Relaxed structures from a DFT study of Mn at the Σ9 (111)/(-1-15)[1-10] asymmetric tilt grain boundary in fcc Cu

They can include metastable forms and reference structures, such as a clean host or a free molecule. Learned potentials proposed many of the starting structures, and made any amorphous part.

A slab (Cu215Mn, net moment 4.6 μB), relaxed in r2SCAN with the first 36 atoms held:
216
Lattice="7.5851 0 0 0 13.1378 0 0 0 36.36" pbc="T T F"
Cu 0.634 2.524 16.839
Cu 3.162 2.524 16.839
Cu 5.69 2.524 16.839
Cu 1.898 9.424 17.022
Cu 4.426 9.424 17.022
Cu 6.955 9.424 17.022
Cu 0.634 4.901 17.358
Cu 3.162 4.901 17.358
Cu 5.69 4.901 17.358
Cu 0.634 11.555 17.568
Cu 3.162 11.555 17.568
Cu 5.69 11.555 17.568
Cu 1.898 0.599 17.704
Cu 4.426 0.599 17.704
Cu 6.955 0.599 17.704
Cu 0.634 7.413 17.713
Cu 3.162 7.413 17.713
Cu 5.69 7.413 17.713
Cu 1.898 3.541 19.184
Cu 4.426 3.541 19.184
Cu 6.955 3.541 19.184
Cu 0.634 10.026 19.457
Cu 3.162 10.026 19.457
Cu 5.69 10.026 19.457
Cu 0.634 1.389 19.61
Cu 3.162 1.389 19.61
Cu 5.69 1.389 19.61
Cu 0.634 5.734 19.612
Cu 3.162 5.734 19.612
Cu 5.69 5.734 19.612
Cu 1.898 12.249 19.642
Cu 4.426 12.249 19.642
Cu 6.955 12.249 19.642
Cu 1.898 7.91 19.709
Cu 4.426 7.91 19.709
Cu 6.955 7.91 19.709
Cu 0.637 5.817 6.491
Cu 3.194 5.817 6.491
Cu 5.708 5.775 6.514
Cu 1.918 11.848 6.486
Cu 4.444 11.92 6.487
Cu 6.976 11.919 6.486
Cu 1.913 7.985 6.801
Cu 4.452 7.985 6.805
Cu 6.958 7.985 6.806
Cu 1.919 1.133 7.035
Cu 4.436 1.28 7.042
Cu 6.987 1.279 7.042
Mn 1.915 3.712 7.406
Cu 4.471 3.803 7.604
Cu 6.943 3.803 7.603
Cu 0.646 10.066 7.595
Cu 3.191 10.066 7.594
Cu 5.711 10.09 7.592
Cu 0.645 12.675 8.402
Cu 3.189 12.674 8.402
Cu 5.709 12.718 8.389
Cu 1.916 6.177 8.52
Cu 4.443 6.178 8.531
Cu 6.973 6.177 8.531
Cu 0.648 2.037 9.007
Cu 3.181 2.037 9.006
Cu 5.707 2.06 9.014
Cu 1.919 8.56 9.16
Cu 4.448 8.562 9.162
Cu 6.974 8.562 9.162
Cu 1.914 10.96 9.706
Cu 4.448 10.966 9.706
Cu 6.965 10.966 9.706
Cu 0.652 4.418 9.755
Cu 3.174 4.418 9.755
Cu 5.706 4.432 9.781
Cu 1.913 0.302 10.425
Cu 4.445 0.304 10.431
Cu 6.966 0.304 10.431
Cu 0.651 6.882 10.566
Cu 3.177 6.883 10.566
Cu 5.707 6.887 10.571
Cu 1.91 2.714 11.102
Cu 4.438 2.717 11.11
Cu 6.968 2.718 11.11
Cu 0.648 9.293 11.19
Cu 3.176 9.294 11.191
Cu 5.705 9.295 11.193
Cu 1.908 5.145 11.827
Cu 4.435 5.15 11.834
Cu 6.966 5.149 11.834
Cu 0.643 11.707 11.76
Cu 3.171 11.707 11.76
Cu 5.7 11.706 11.765
Cu 0.643 1.033 12.506
Cu 3.17 1.033 12.505
Cu 5.699 1.035 12.507
Cu 1.909 7.617 12.654
Cu 4.436 7.618 12.656
Cu 6.966 7.618 12.656
Cu 0.642 3.451 13.181
Cu 3.169 3.451 13.18
Cu 5.698 3.453 13.181
Cu 1.904 10.011 13.237
Cu 4.432 10.01 13.237
Cu 6.962 10.011 13.238
Cu 1.902 12.435 13.777
Cu 4.43 12.437 13.778
Cu 6.959 12.437 13.778
Cu 0.641 5.854 13.872
Cu 3.167 5.853 13.871
Cu 5.697 5.856 13.874
Cu 1.904 1.812 14.593
Cu 4.433 1.812 14.593
Cu 6.961 1.813 14.593
Cu 0.641 8.384 14.809
Cu 3.168 8.384 14.808
Cu 5.697 8.384 14.808
Cu 1.901 4.14 15.293
Cu 4.43 4.141 15.293
Cu 6.958 4.141 15.293
Cu 0.633 10.786 15.26
Cu 3.162 10.786 15.26
Cu 5.69 10.786 15.26
Cu 0.638 0.061 15.727
Cu 3.166 0.061 15.727
Cu 5.695 0.061 15.728
Cu 1.901 6.533 15.862
Cu 4.428 6.534 15.862
Cu 6.958 6.534 15.862
Cu 0.639 2.891 21.511
Cu 3.168 2.891 21.511
Cu 5.696 2.891 21.511
Cu 1.903 0.657 21.645
Cu 4.432 0.657 21.645
Cu 6.96 0.657 21.645
Cu 1.903 5.02 21.62
Cu 4.431 5.02 21.62
Cu 6.96 5.021 21.62
Cu 1.904 9.425 21.642
Cu 4.433 9.425 21.642
Cu 6.961 9.425 21.642
Cu 0.639 7.205 21.715
Cu 3.167 7.205 21.715
Cu 5.696 7.205 21.715
Cu 0.639 11.578 21.662
Cu 3.168 11.578 21.662
Cu 5.696 11.578 21.662
Cu 1.913 2.143 23.637
Cu 4.441 2.143 23.637
Cu 6.969 2.143 23.637
Cu 0.647 4.309 23.67
Cu 3.175 4.309 23.67
Cu 5.704 4.309 23.67
Cu 1.91 6.487 23.738
Cu 4.439 6.487 23.738
Cu 6.967 6.487 23.738
Cu 0.648 8.692 23.722
Cu 3.176 8.692 23.722
Cu 5.705 8.692 23.721
Cu 1.911 10.877 23.721
Cu 4.439 10.877 23.721
Cu 6.968 10.877 23.721
Cu 0.647 13.072 23.697
Cu 3.176 13.072 23.697
Cu 5.704 13.072 23.697
Cu 0.647 1.405 25.727
Cu 3.176 1.405 25.727
Cu 5.704 1.405 25.726
Cu 1.911 3.586 25.737
Cu 4.439 3.586 25.737
Cu 6.968 3.586 25.737
Cu 0.647 5.765 25.781
Cu 3.175 5.765 25.781
Cu 5.704 5.765 25.781
Cu 1.911 7.96 25.785
Cu 4.44 7.96 25.785
Cu 6.968 7.96 25.785
Cu 0.647 10.152 25.782
Cu 3.175 10.152 25.782
Cu 5.703 10.152 25.782
Cu 1.911 12.347 25.767
Cu 4.439 12.347 25.767
Cu 6.967 12.347 25.767
Cu 1.921 0.679 27.8
Cu 4.449 0.679 27.8
Cu 6.978 0.679 27.8
Cu 0.655 2.864 27.798
Cu 3.184 2.864 27.798
Cu 5.712 2.864 27.798
Cu 1.92 5.046 27.827
Cu 4.448 5.046 27.827
Cu 6.977 5.046 27.827
Cu 0.656 7.237 27.84
Cu 3.185 7.237 27.84
Cu 5.713 7.237 27.84
Cu 1.92 9.428 27.839
Cu 4.448 9.428 27.839
Cu 6.977 9.428 27.839
Cu 0.656 11.621 27.826
Cu 3.184 11.621 27.826
Cu 5.713 11.621 27.826
Cu 1.924 2.136 29.844
Cu 4.453 2.136 29.844
Cu 6.981 2.136 29.844
Cu 0.661 13.089 29.85
Cu 3.189 13.089 29.85
Cu 5.718 13.089 29.85
Cu 0.66 4.319 29.862
Cu 3.188 4.319 29.862
Cu 5.716 4.319 29.862
Cu 1.925 6.508 29.878
Cu 4.453 6.508 29.878
Cu 6.981 6.508 29.878
Cu 0.66 8.701 29.881
Cu 3.188 8.701 29.881
Cu 5.717 8.701 29.881
Cu 1.924 10.896 29.87
Cu 4.453 10.896 29.871
Cu 6.981 10.896 29.871

A slab (Cu215Mn, net moment 4.7 μB), relaxed in r2SCAN with the first 36 atoms held:
216
Lattice="7.5851 0 0 0 13.1378 0 0 0 36.36" pbc="T T F"
Cu 0.634 2.524 16.839
Cu 3.162 2.524 16.839
Cu 5.69 2.524 16.839
Cu 1.898 9.424 17.022
Cu 4.426 9.424 17.022
Cu 6.955 9.424 17.022
Cu 0.634 4.901 17.358
Cu 3.162 4.901 17.358
Cu 5.69 4.901 17.358
Cu 0.634 11.555 17.568
Cu 3.162 11.555 17.568
Cu 5.69 11.555 17.568
Cu 1.898 0.599 17.704
Cu 4.426 0.599 17.704
Cu 6.955 0.599 17.704
Cu 0.634 7.413 17.713
Cu 3.162 7.413 17.713
Cu 5.69 7.413 17.713
Cu 1.898 3.541 19.184
Cu 4.426 3.541 19.184
Cu 6.955 3.541 19.184
Cu 0.634 10.026 19.457
Cu 3.162 10.026 19.457
Cu 5.69 10.026 19.457
Cu 0.634 1.389 19.61
Cu 3.162 1.389 19.61
Cu 5.69 1.389 19.61
Cu 0.634 5.734 19.612
Cu 3.162 5.734 19.612
Cu 5.69 5.734 19.612
Cu 1.898 12.249 19.642
Cu 4.426 12.249 19.642
Cu 6.955 12.249 19.642
Cu 1.898 7.91 19.709
Cu 4.426 7.91 19.709
Cu 6.955 7.91 19.709
Cu 0.651 5.739 6.534
Cu 3.178 5.739 6.534
Cu 5.708 5.724 6.537
Cu 1.917 11.822 6.487
Cu 4.437 11.909 6.487
Cu 6.984 11.91 6.487
Mn 1.918 1.309 6.807
Cu 1.912 7.943 6.805
Cu 4.444 7.932 6.807
Cu 6.965 7.932 6.807
Cu 4.485 1.246 7.058
Cu 6.935 1.247 7.057
Cu 1.914 3.827 7.641
Cu 4.437 3.759 7.595
Cu 6.976 3.758 7.595
Cu 0.643 10.038 7.585
Cu 3.194 10.038 7.585
Cu 5.71 10.06 7.574
Cu 0.657 12.706 8.379
Cu 3.175 12.705 8.379
Cu 5.709 12.677 8.404
Cu 4.443 6.159 8.545
Cu 6.972 6.159 8.545
Cu 1.915 6.186 8.552
Cu 0.657 2.053 8.996
Cu 3.173 2.052 8.997
Cu 5.707 2.051 9.033
Cu 4.451 8.549 9.159
Cu 6.972 8.55 9.159
Cu 1.918 8.562 9.162
Cu 1.914 10.969 9.685
Cu 4.44 10.957 9.694
Cu 6.973 10.957 9.694
Cu 0.646 4.423 9.783
Cu 3.179 4.422 9.783
Cu 5.705 4.415 9.771
Cu 1.913 0.309 10.412
Cu 4.438 0.306 10.42
Cu 6.973 0.306 10.421
Cu 0.649 6.887 10.579
Cu 3.179 6.887 10.579
Cu 5.707 6.882 10.576
Cu 1.91 2.713 11.11
Cu 4.437 2.715 11.12
Cu 6.967 2.715 11.119
Cu 0.648 9.298 11.187
Cu 3.176 9.299 11.187
Cu 5.705 9.294 11.189
Cu 5.699 11.708 11.75
Cu 1.908 5.149 11.837
Cu 4.437 5.147 11.836
Cu 6.963 5.147 11.836
Cu 0.644 11.709 11.752
Cu 3.169 11.709 11.752
Cu 0.644 1.03 12.503
Cu 3.169 1.03 12.503
Cu 5.699 1.03 12.504
Cu 1.909 7.622 12.66
Cu 4.437 7.621 12.66
Cu 6.966 7.621 12.66
Cu 0.642 3.451 13.184
Cu 3.168 3.45 13.184
Cu 5.698 3.452 13.189
Cu 1.905 10.013 13.235
Cu 4.433 10.013 13.234
Cu 6.961 10.013 13.234
Cu 1.902 12.434 13.775
Cu 4.43 12.434 13.774
Cu 6.958 12.434 13.774
Cu 0.64 5.855 13.874
Cu 3.168 5.855 13.874
Cu 5.697 5.856 13.874
Cu 1.904 1.811 14.593
Cu 4.432 1.81 14.591
Cu 6.961 1.81 14.591
Cu 0.64 8.386 14.81
Cu 3.169 8.386 14.81
Cu 5.697 8.386 14.811
Cu 1.901 4.14 15.294
Cu 4.429 4.14 15.294
Cu 6.958 4.14 15.294
Cu 0.633 10.787 15.259
Cu 3.161 10.787 15.259
Cu 5.689 10.786 15.259
Cu 0.638 0.06 15.727
Cu 3.166 0.06 15.727
Cu 5.694 0.06 15.727
Cu 1.901 6.534 15.862
Cu 4.429 6.534 15.863
Cu 6.957 6.534 15.863
Cu 0.639 2.891 21.511
Cu 3.168 2.891 21.511
Cu 5.696 2.891 21.511
Cu 1.903 0.657 21.645
Cu 4.432 0.657 21.645
Cu 6.96 0.657 21.645
Cu 1.903 5.02 21.62
Cu 4.431 5.021 21.62
Cu 6.96 5.021 21.62
Cu 1.904 9.425 21.643
Cu 4.433 9.425 21.642
Cu 6.961 9.425 21.642
Cu 0.639 7.205 21.716
Cu 3.167 7.205 21.716
Cu 5.696 7.205 21.715
Cu 0.639 11.578 21.662
Cu 3.168 11.578 21.663
Cu 5.696 11.578 21.662
Cu 1.913 2.143 23.637
Cu 4.441 2.143 23.637
Cu 6.97 2.143 23.637
Cu 0.647 4.309 23.67
Cu 3.175 4.309 23.67
Cu 5.704 4.309 23.671
Cu 1.91 6.487 23.738
Cu 4.439 6.487 23.738
Cu 6.967 6.487 23.738
Cu 0.648 8.692 23.722
Cu 3.176 8.692 23.722
Cu 5.705 8.692 23.722
Cu 1.911 10.877 23.722
Cu 4.44 10.877 23.722
Cu 6.968 10.877 23.722
Cu 0.647 13.072 23.698
Cu 3.176 13.072 23.698
Cu 5.704 13.072 23.698
Cu 0.647 1.405 25.727
Cu 3.176 1.405 25.727
Cu 5.704 1.405 25.727
Cu 1.911 3.586 25.738
Cu 4.44 3.586 25.738
Cu 6.968 3.586 25.738
Cu 0.647 5.765 25.781
Cu 3.176 5.765 25.781
Cu 5.704 5.765 25.781
Cu 1.912 7.96 25.786
Cu 4.44 7.96 25.786
Cu 6.968 7.96 25.786
Cu 0.647 10.152 25.783
Cu 3.175 10.152 25.783
Cu 5.703 10.152 25.783
Cu 1.911 12.347 25.767
Cu 4.439 12.347 25.768
Cu 6.967 12.347 25.768
Cu 1.921 0.679 27.8
Cu 4.449 0.679 27.801
Cu 6.978 0.679 27.8
Cu 0.656 2.864 27.799
Cu 3.184 2.864 27.799
Cu 5.712 2.864 27.798
Cu 1.92 5.046 27.828
Cu 4.448 5.046 27.828
Cu 6.977 5.046 27.828
Cu 0.656 7.237 27.84
Cu 3.185 7.237 27.84
Cu 5.713 7.237 27.841
Cu 1.92 9.428 27.84
Cu 4.448 9.428 27.84
Cu 6.977 9.428 27.84
Cu 0.656 11.621 27.827
Cu 3.185 11.621 27.827
Cu 5.713 11.621 27.827
Cu 1.925 2.136 29.845
Cu 4.453 2.136 29.845
Cu 6.981 2.136 29.845
Cu 0.66 4.319 29.863
Cu 3.188 4.319 29.863
Cu 5.716 4.319 29.863
Cu 1.925 6.508 29.879
Cu 4.453 6.508 29.879
Cu 6.981 6.508 29.879
Cu 0.66 8.701 29.882
Cu 3.188 8.701 29.881
Cu 5.717 8.701 29.882
Cu 1.924 10.896 29.872
Cu 4.453 10.896 29.872
Cu 6.981 10.896 29.872
Cu 0.661 13.089 29.851
Cu 3.189 13.089 29.851
Cu 5.718 13.089 29.851

A slab (Cu215Mn, net moment 4.5 μB), relaxed in r2SCAN with the first 36 atoms held:
216
Lattice="7.5851 0 0 0 13.1378 0 0 0 36.36" pbc="T T F"
Cu 0.634 2.524 16.839
Cu 3.162 2.524 16.839
Cu 5.69 2.524 16.839
Cu 1.898 9.424 17.022
Cu 4.426 9.424 17.022
Cu 6.955 9.424 17.022
Cu 0.634 4.901 17.358
Cu 3.162 4.901 17.358
Cu 5.69 4.901 17.358
Cu 0.634 11.555 17.568
Cu 3.162 11.555 17.568
Cu 5.69 11.555 17.568
Cu 1.898 0.599 17.704
Cu 4.426 0.599 17.704
Cu 6.955 0.599 17.704
Cu 0.634 7.413 17.713
Cu 3.162 7.413 17.713
Cu 5.69 7.413 17.713
Cu 1.898 3.541 19.184
Cu 4.426 3.541 19.184
Cu 6.955 3.541 19.184
Cu 0.634 10.026 19.457
Cu 3.162 10.026 19.457
Cu 5.69 10.026 19.457
Cu 0.634 1.389 19.61
Cu 3.162 1.389 19.61
Cu 5.69 1.389 19.61
Cu 0.634 5.734 19.612
Cu 3.162 5.734 19.612
Cu 5.69 5.734 19.612
Cu 1.898 12.249 19.642
Cu 4.426 12.249 19.642
Cu 6.955 12.249 19.642
Cu 1.898 7.91 19.709
Cu 4.426 7.91 19.709
Cu 6.955 7.91 19.709
Cu 1.95 12.012 6.426
Cu 6.942 12.012 6.427
Cu 0.651 5.708 6.538
Cu 3.184 5.696 6.534
Cu 5.703 5.696 6.534
Cu 4.446 11.916 6.475
Cu 1.933 7.887 6.792
Cu 4.441 7.917 6.793
Cu 6.949 7.888 6.792
Cu 4.448 1.255 7.043
Cu 1.919 1.303 7.051
Cu 6.977 1.304 7.05
Mn 0.653 10.09 7.453
Cu 3.196 10.065 7.54
Cu 5.695 10.065 7.54
Cu 1.913 3.774 7.626
Cu 4.442 3.756 7.622
Cu 6.971 3.774 7.627
Cu 0.653 12.72 8.368
Cu 3.18 12.704 8.386
Cu 5.71 12.703 8.386
Cu 1.917 6.156 8.55
Cu 4.444 6.16 8.543
Cu 6.97 6.156 8.55
Cu 3.181 2.046 9.024
Cu 5.707 2.046 9.024
Cu 0.651 2.056 9.03
Cu 1.928 8.557 9.142
Cu 4.446 8.558 9.142
Cu 6.964 8.556 9.143
Cu 1.916 10.97 9.688
Cu 4.442 10.965 9.684
Cu 6.969 10.97 9.687
Cu 0.648 4.42 9.789
Cu 3.179 4.415 9.784
Cu 5.703 4.415 9.784
Cu 1.912 0.302 10.425
Cu 4.442 0.3 10.429
Cu 6.971 0.302 10.425
Cu 0.65 6.89 10.569
Cu 3.182 6.885 10.573
Cu 5.703 6.884 10.573
Cu 1.911 2.712 11.124
Cu 4.439 2.709 11.122
Cu 6.967 2.712 11.123
Cu 0.648 9.3 11.171
Cu 3.178 9.297 11.18
Cu 5.703 9.297 11.18
Cu 4.436 5.146 11.839
Cu 1.908 5.15 11.837
Cu 6.964 5.15 11.837
Cu 0.643 11.706 11.756
Cu 3.173 11.705 11.757
Cu 5.698 11.705 11.756
Cu 0.642 1.028 12.509
Cu 3.17 1.027 12.51
Cu 5.7 1.028 12.51
Cu 1.908 7.622 12.652
Cu 4.437 7.622 12.654
Cu 6.966 7.622 12.653
Cu 0.641 3.453 13.189
Cu 3.169 3.451 13.188
Cu 5.698 3.452 13.188
Cu 1.904 10.009 13.23
Cu 4.433 10.011 13.233
Cu 6.962 10.01 13.23
Cu 1.902 12.431 13.776
Cu 4.431 12.432 13.779
Cu 6.959 12.431 13.776
Cu 0.64 5.859 13.873
Cu 3.168 5.858 13.874
Cu 5.697 5.858 13.874
Cu 1.903 1.811 14.595
Cu 4.433 1.81 14.594
Cu 6.962 1.811 14.596
Cu 0.64 8.384 14.806
Cu 3.169 8.384 14.807
Cu 5.697 8.384 14.806
Cu 1.901 4.142 15.295
Cu 4.429 4.141 15.295
Cu 6.958 4.142 15.295
Cu 0.633 10.783 15.258
Cu 3.161 10.784 15.258
Cu 5.69 10.784 15.258
Cu 0.638 0.057 15.727
Cu 3.166 0.058 15.728
Cu 5.695 0.059 15.728
Cu 1.9 6.535 15.862
Cu 4.429 6.534 15.863
Cu 6.957 6.535 15.863
Cu 0.639 2.891 21.511
Cu 3.168 2.891 21.511
Cu 5.696 2.891 21.511
Cu 1.903 0.657 21.645
Cu 4.432 0.658 21.645
Cu 6.96 0.657 21.645
Cu 1.903 5.021 21.62
Cu 4.431 5.021 21.62
Cu 6.96 5.021 21.62
Cu 1.904 9.425 21.642
Cu 4.433 9.425 21.642
Cu 6.961 9.425 21.642
Cu 0.639 7.205 21.715
Cu 3.167 7.205 21.716
Cu 5.696 7.205 21.715
Cu 0.639 11.578 21.662
Cu 3.168 11.578 21.662
Cu 5.696 11.578 21.662
Cu 1.913 2.143 23.637
Cu 4.441 2.143 23.637
Cu 6.969 2.143 23.637
Cu 0.647 4.309 23.67
Cu 3.175 4.309 23.67
Cu 5.704 4.309 23.67
Cu 1.91 6.487 23.738
Cu 4.439 6.487 23.738
Cu 6.967 6.487 23.738
Cu 0.648 8.692 23.722
Cu 3.176 8.692 23.722
Cu 5.704 8.692 23.722
Cu 1.911 10.877 23.722
Cu 4.44 10.877 23.722
Cu 6.968 10.877 23.721
Cu 0.647 13.072 23.697
Cu 3.176 13.072 23.697
Cu 5.704 13.072 23.697
Cu 0.647 1.405 25.726
Cu 3.176 1.405 25.726
Cu 5.704 1.405 25.726
Cu 1.911 3.587 25.737
Cu 4.44 3.587 25.738
Cu 6.968 3.587 25.737
Cu 0.647 5.765 25.781
Cu 3.176 5.765 25.781
Cu 5.704 5.765 25.781
Cu 1.911 7.96 25.786
Cu 4.44 7.96 25.785
Cu 6.968 7.96 25.786
Cu 0.647 10.152 25.782
Cu 3.175 10.152 25.783
Cu 5.703 10.152 25.782
Cu 1.911 12.347 25.767
Cu 4.439 12.347 25.767
Cu 6.967 12.347 25.767
Cu 1.921 0.68 27.8
Cu 4.449 0.68 27.8
Cu 6.978 0.68 27.8
Cu 0.656 2.864 27.798
Cu 3.184 2.864 27.798
Cu 5.712 2.864 27.798
Cu 1.92 5.046 27.827
Cu 4.448 5.046 27.827
Cu 6.977 5.046 27.827
Cu 0.657 7.237 27.84
Cu 3.185 7.237 27.84
Cu 5.713 7.237 27.84
Cu 1.92 9.428 27.839
Cu 4.448 9.428 27.839
Cu 6.977 9.428 27.839
Cu 0.656 11.621 27.826
Cu 3.185 11.621 27.826
Cu 5.713 11.621 27.826
Cu 1.925 2.136 29.844
Cu 4.453 2.137 29.844
Cu 6.981 2.136 29.844
Cu 0.661 13.089 29.85
Cu 3.189 13.089 29.85
Cu 5.718 13.089 29.85
Cu 0.66 4.319 29.862
Cu 3.188 4.319 29.862
Cu 5.717 4.319 29.862
Cu 1.925 6.508 29.878
Cu 4.453 6.508 29.878
Cu 6.982 6.508 29.878
Cu 0.66 8.702 29.881
Cu 3.188 8.702 29.881
Cu 5.717 8.702 29.881
Cu 1.924 10.896 29.871
Cu 4.453 10.896 29.871
Cu 6.981 10.896 29.871

A slab (Cu215Mn, net moment 4.7 μB), relaxed in r2SCAN with the first 36 atoms held:
216
Lattice="7.5851 0 0 0 13.1378 0 0 0 36.36" pbc="T T F"
Cu 0.634 2.524 16.839
Cu 3.162 2.524 16.839
Cu 5.69 2.524 16.839
Cu 1.898 9.424 17.022
Cu 4.426 9.424 17.022
Cu 6.955 9.424 17.022
Cu 0.634 4.901 17.358
Cu 3.162 4.901 17.358
Cu 5.69 4.901 17.358
Cu 0.634 11.555 17.568
Cu 3.162 11.555 17.568
Cu 5.69 11.555 17.568
Cu 1.898 0.599 17.704
Cu 4.426 0.599 17.704
Cu 6.955 0.599 17.704
Cu 0.634 7.413 17.713
Cu 3.162 7.413 17.713
Cu 5.69 7.413 17.713
Cu 1.898 3.541 19.184
Cu 4.426 3.541 19.184
Cu 6.955 3.541 19.184
Cu 0.634 10.026 19.457
Cu 3.162 10.026 19.457
Cu 5.69 10.026 19.457
Cu 0.634 1.389 19.61
Cu 3.162 1.389 19.61
Cu 5.69 1.389 19.61
Cu 0.634 5.734 19.612
Cu 3.162 5.734 19.612
Cu 5.69 5.734 19.612
Cu 1.898 12.249 19.642
Cu 4.426 12.249 19.642
Cu 6.955 12.249 19.642
Cu 1.898 7.91 19.709
Cu 4.426 7.91 19.709
Cu 6.955 7.91 19.709
Mn 0.649 5.67 6.298
Cu 3.208 5.733 6.54
Cu 5.677 5.733 6.54
Cu 1.917 11.904 6.497
Cu 4.446 11.91 6.494
Cu 6.975 11.903 6.497
Cu 4.439 7.946 6.806
Cu 1.917 7.951 6.793
Cu 6.959 7.951 6.792
Cu 1.919 1.254 7.046
Cu 4.447 1.257 7.05
Cu 6.976 1.254 7.046
Cu 1.923 3.754 7.61
Cu 4.442 3.768 7.618
Cu 6.962 3.754 7.611
Cu 0.653 10.057 7.572
Cu 3.185 10.067 7.579
Cu 5.707 10.067 7.579
Cu 0.652 12.703 8.398
Cu 3.18 12.706 8.397
Cu 5.71 12.706 8.397
Cu 1.903 6.159 8.519
Cu 6.984 6.16 8.519
Cu 4.443 6.174 8.564
Cu 0.651 2.045 9.017
Cu 3.182 2.044 9.023
Cu 5.706 2.044 9.024
Cu 1.92 8.554 9.149
Cu 6.974 8.553 9.148
Cu 4.447 8.562 9.154
Cu 1.913 10.962 9.69
Cu 4.442 10.969 9.694
Cu 6.971 10.962 9.69
Cu 0.649 4.419 9.766
Cu 3.176 4.42 9.774
Cu 5.707 4.42 9.774
Cu 1.913 0.304 10.432
Cu 4.442 0.302 10.435
Cu 6.97 0.304 10.432
Cu 0.65 6.882 10.561
Cu 3.175 6.889 10.574
Cu 5.71 6.889 10.574
Cu 1.909 2.716 11.115
Cu 4.438 2.715 11.117
Cu 6.968 2.716 11.115
Cu 0.647 9.293 11.182
Cu 3.176 9.298 11.184
Cu 5.705 9.298 11.184
Cu 1.906 5.148 11.832
Cu 6.965 5.148 11.832
Cu 4.436 5.151 11.83
Cu 0.642 11.703 11.754
Cu 3.17 11.705 11.756
Cu 5.701 11.705 11.756
Cu 0.642 1.032 12.511
Cu 3.171 1.033 12.51
Cu 5.7 1.033 12.51
Cu 1.907 7.619 12.652
Cu 4.437 7.622 12.657
Cu 6.966 7.619 12.653
Cu 0.641 3.452 13.185
Cu 3.17 3.454 13.185
Cu 5.698 3.454 13.185
Cu 1.904 10.01 13.234
Cu 4.433 10.012 13.233
Cu 6.961 10.009 13.234
Cu 1.902 12.433 13.775
Cu 4.431 12.434 13.775
Cu 6.959 12.432 13.775
Cu 0.639 5.856 13.873
Cu 3.168 5.857 13.872
Cu 5.696 5.857 13.872
Cu 1.904 1.812 14.595
Cu 4.433 1.812 14.596
Cu 6.961 1.812 14.595
Cu 0.64 8.383 14.806
Cu 3.168 8.384 14.807
Cu 5.698 8.384 14.806
Cu 1.901 4.142 15.294
Cu 4.429 4.142 15.294
Cu 6.958 4.142 15.294
Cu 0.633 10.784 15.258
Cu 3.161 10.785 15.259
Cu 5.689 10.785 15.259
Cu 0.638 0.059 15.726
Cu 3.166 0.059 15.726
Cu 5.695 0.059 15.727
Cu 1.901 6.534 15.862
Cu 4.429 6.535 15.862
Cu 6.957 6.534 15.863
Cu 0.639 2.891 21.511
Cu 3.168 2.891 21.511
Cu 5.696 2.891 21.511
Cu 1.903 0.657 21.645
Cu 4.432 0.657 21.645
Cu 6.96 0.657 21.645
Cu 1.903 5.02 21.62
Cu 4.431 5.02 21.62
Cu 6.96 5.02 21.62
Cu 1.904 9.425 21.643
Cu 4.433 9.425 21.642
Cu 6.961 9.425 21.642
Cu 0.639 7.205 21.715
Cu 3.167 7.205 21.715
Cu 5.696 7.205 21.715
Cu 0.639 11.578 21.662
Cu 3.168 11.578 21.662
Cu 5.696 11.578 21.662
Cu 1.913 2.143 23.637
Cu 4.441 2.143 23.637
Cu 6.969 2.143 23.637
Cu 0.647 4.309 23.67
Cu 3.175 4.309 23.671
Cu 5.704 4.309 23.67
Cu 1.91 6.487 23.738
Cu 4.439 6.487 23.738
Cu 6.967 6.487 23.738
Cu 0.648 8.692 23.722
Cu 3.176 8.692 23.722
Cu 5.704 8.692 23.722
Cu 1.911 10.877 23.722
Cu 4.44 10.877 23.722
Cu 6.968 10.877 23.722
Cu 0.647 13.072 23.698
Cu 3.176 13.072 23.698
Cu 5.704 13.072 23.698
Cu 0.647 1.405 25.727
Cu 3.176 1.405 25.727
Cu 5.704 1.405 25.727
Cu 1.911 3.586 25.738
Cu 4.439 3.586 25.738
Cu 6.968 3.586 25.738
Cu 0.647 5.765 25.781
Cu 3.175 5.765 25.781
Cu 5.704 5.765 25.781
Cu 1.911 7.96 25.786
Cu 4.44 7.96 25.786
Cu 6.968 7.96 25.786
Cu 0.647 10.152 25.783
Cu 3.175 10.152 25.783
Cu 5.703 10.152 25.783
Cu 1.911 12.347 25.767
Cu 4.439 12.347 25.767
Cu 6.967 12.347 25.767
Cu 1.921 0.679 27.801
Cu 4.449 0.679 27.801
Cu 6.978 0.679 27.801
Cu 0.655 2.864 27.799
Cu 3.184 2.864 27.799
Cu 5.712 2.864 27.799
Cu 1.92 5.046 27.828
Cu 4.448 5.046 27.828
Cu 6.977 5.046 27.828
Cu 0.656 7.236 27.84
Cu 3.185 7.236 27.84
Cu 5.713 7.236 27.84
Cu 1.92 9.428 27.84
Cu 4.448 9.428 27.84
Cu 6.977 9.428 27.84
Cu 0.656 11.621 27.826
Cu 3.184 11.621 27.826
Cu 5.713 11.621 27.826
Cu 1.924 2.136 29.845
Cu 4.453 2.136 29.845
Cu 6.981 2.136 29.845
Cu 0.66 4.319 29.863
Cu 3.188 4.319 29.863
Cu 5.716 4.319 29.863
Cu 1.924 6.508 29.879
Cu 4.453 6.508 29.879
Cu 6.981 6.508 29.879
Cu 0.66 8.701 29.881
Cu 3.188 8.701 29.881
Cu 5.716 8.701 29.881
Cu 1.924 10.896 29.872
Cu 4.452 10.896 29.872
Cu 6.981 10.896 29.871
Cu 0.661 13.089 29.851
Cu 3.189 13.089 29.851
Cu 5.718 13.089 29.851
